RbKZrCl6 (I-4)

This crystal was modelled from K2ZrCl6 (I4/m; itself a constructed crystal) by replacing 50% of the K by Rb in an ordered pattern.

We optimised the atoms and lattice with plane-wave PBEsol in our DFT code, keeping the symmetry. For comparison we relaxed it with the hybrid HSE06 (our DFT code), the machine-learned potential MACE-MPA-0+D3(BJ) and r2SCAN (our DFT code).

Computing times, on virtual CPUs of a shared AMD EPYC server
Method | k-points | One run
PBEsol (our DFT code) | 5×5×5 | 27 s on 1 CPU
r2SCAN (our DFT code) | 5×5×5 | 28 s on 1 CPU
SCAN+rVV10 (VASP) | 5×5×5 | not given
r2SCAN50 (VASP) | 3×3×3 | not given
HSE06 (our DFT code) | 3×3×3 | 57 s on 1 CPU
MACE-MPA-0+D3(BJ) | n/a | under 1 s on 1 CPU
One run is the wall time to compute the 9-atom cell from scratch, at fixed geometry with those k-points, plus any analysis of its bands, orbitals and charges, which differs between methods. Semilocal runs correct the energies, forces and stresses of r2SCAN50 (VASP) and HSE06 (our DFT code) for a coarse k-mesh, and a single run's time leaves them out.

The HSE06 k-mesh is coarse, which can put its gap about 0.05 eV off.

Tetragonal, I-4 (No. 82), with a = 7.045 Å, c = 10.359 Å
Cl 4e (0, 0, 0.2381), 8g (0.712, 0.197, 0.0058)
Rb 2c (0, 1/2, 1/4)
K 2d (1/2, 0, 1/4)
Zr 2a (0, 0, 0)

Property | PBEsol | HSE06 | MACE-MPA-0+D3(BJ) | r2SCAN
Band gap (eV) | 3.65 | 5.10 | n/a | 4.10
Formation energy (eV/atom) | −2.020 | −2.118 | −2.177 | −2.266
Volume per atom (Å³) | 28.56 | 30.95 | 29.18 | 29.26
Mean static permittivity | n/a | n/a | n/a | 7.9
Bulk modulus (GPa) | 11 | n/a | 14 | 13
Long-wavelength refractive index | 1.74 | n/a | n/a | 1.67
Shear modulus (GPa) | 4 | n/a | 5 | 5
Debye temperature from elasticity (K) | 135 | n/a | 143 | 147

In PBEsol the valence edge is mainly Cl p; the conduction edge is mainly Zr d. r2SCAN50 typically makes a semiconductor's gap 2.2 eV too wide. The hybrid r2SCAN50 in the program VASP disagrees on the band gap, giving 8.15 eV.

At 0 K, PBEsol finds a vibration that is very soft or unstable, though PBEsol in the program GPAW finds no imaginary vibration at the zone centre.